Relaxed surfaces of MgMn2O4 (I41/amd)

Miller indices refer to the conventional cell with roughly a = 5.7 Å, c = 9.3 Å. A slab's termination, or an adsorbate's site, needn't be the most stable one. Unless it was free, the lattice is the bulk crystal's, which may come from another functional.

A (001) slab (12 Mg, 24 Mn and 48 O atoms), relaxed in r2SCAN with the first 30 atoms held:
84
Lattice="5.7032 0 0 0.0974 11.406 0 0 0 28.3349" pbc="T T F"
Mg 1.45 2.851 11.832
Mg 1.499 8.554 11.832
Mn 0 0 13
Mn 2.852 0 13
O 1.433 1.285 13.034
O 4.285 1.285 12.965
O 1.467 4.418 13.034
O 4.318 4.418 12.965
Mn 0.049 5.703 13
Mn 2.9 5.703 13
O 1.482 6.988 13.034
O 4.334 6.988 12.965
O 1.515 10.121 13.034
O 4.367 10.121 12.965
Mg 4.302 2.851 14.167
Mg 4.35 8.554 14.167
O 0.141 0.003 15.301
Mn 1.438 1.426 15.335
Mn 1.462 4.277 15.335
O 0.19 5.706 15.301
O 2.759 5.7 15.301
Mn 1.487 7.129 15.335
Mn 1.511 9.98 15.335
O 2.808 11.403 15.301
O 2.735 2.848 15.37
O 0.165 2.855 15.37
O 0.214 8.558 15.37
O 2.784 8.551 15.37
Mg 4.277 0 16.503
Mg 4.326 5.703 16.503
Mg 5.45 11.404 8.077
O 1.24 1.448 8.274
O 4.206 1.535 8.29
O 1.367 4.03 8.348
O 1.422 7.375 8.338
O 4.274 9.879 8.288
O 1.313 9.957 8.273
Mn 2.744 2.774 8.362
Mn 5.615 2.86 8.378
O 4.156 4.01 8.436
O 4.211 7.401 8.434
Mn 2.811 8.623 8.352
Mn 5.681 8.555 8.386
Mg 1.449 5.704 9.349
Mg 1.807 11.402 9.541
O 5.703 11.394 10.455
O 3.001 2.791 10.641
O 5.576 2.857 10.643
Mn 4.269 4.293 10.574
O 5.567 5.701 10.629
Mn 4.292 7.105 10.583
O 5.631 8.532 10.633
O 3.054 8.611 10.641
Mn 4.335 1.444 10.719
O 2.984 5.698 10.67
Mn 4.411 9.949 10.693
O 3.185 11.404 10.819
O 1.445 1.524 17.618
Mn 0.026 2.815 17.625
Mn 2.88 2.814 17.626
Mn 2.923 8.591 17.625
Mn 5.772 8.591 17.626
O 1.504 9.881 17.618
O 4.297 1.543 17.7
O 1.459 4.056 17.726
O 4.313 4.12 17.678
O 1.49 7.35 17.725
O 4.339 7.286 17.678
O 4.355 9.863 17.701
Mg 1.426 0 18.916
Mg 1.463 4.234 19.769
Mg 1.486 7.172 19.769
Mn 4.289 1.429 19.937
O 3.038 2.95 19.95
O 5.576 2.94 19.941
Mn 4.318 4.333 19.899
Mn 4.334 7.073 19.899
O 3.077 8.466 19.941
O 5.614 8.456 19.95
Mn 4.363 9.977 19.937
O 3.058 0.008 19.996
O 5.594 11.398 19.996
O 2.952 5.706 20.057
O 5.7 5.7 20.056
